Relaxed crystal structures

Y5Ti3N8 (R-3m), relaxed in r2SCAN:
{"group": "R-3m", "cell": {"a": 6.541, "c": 16.127}, "sites": [["Y", "3a", 0, 0, 0], ["Y", "3b", 0, 0, 0.5], ["Y", "9d", 0.5, 0, 0.5], ["Ti", "9e", 0.5, 0, 0], ["N", "6c", 0, 0, 0.2596], ["N", "18h", 0.159, 0.841, 0.591]]}

La5Zr3N8 (R-3m), relaxed in r2SCAN:
{"group": "R-3m", "cell": {"a": 6.989, "c": 17.656}, "sites": [["La", "3a", 0, 0, 0], ["La", "3b", 0, 0, 0.5], ["La", "9d", 0.5, 0, 0.5], ["Zr", "9e", 0.5, 0, 0], ["N", "6c", 0, 0, 0.2621], ["N", "18h", 0.1547, 0.8453, 0.5953]]}

La5Th3N8 (R-3m), relaxed in r2SCAN:
{"group": "R-3m", "cell": {"a": 7.417, "c": 18.197}, "sites": [["La", "3a", 0, 0, 0], ["La", "3b", 0, 0, 0.5], ["La", "9d", 0.5, 0, 0.5], ["Th", "9e", 0.5, 0, 0], ["N", "6c", 0, 0, 0.2573], ["N", "18h", 0.1609, 0.8391, 0.5891]]}
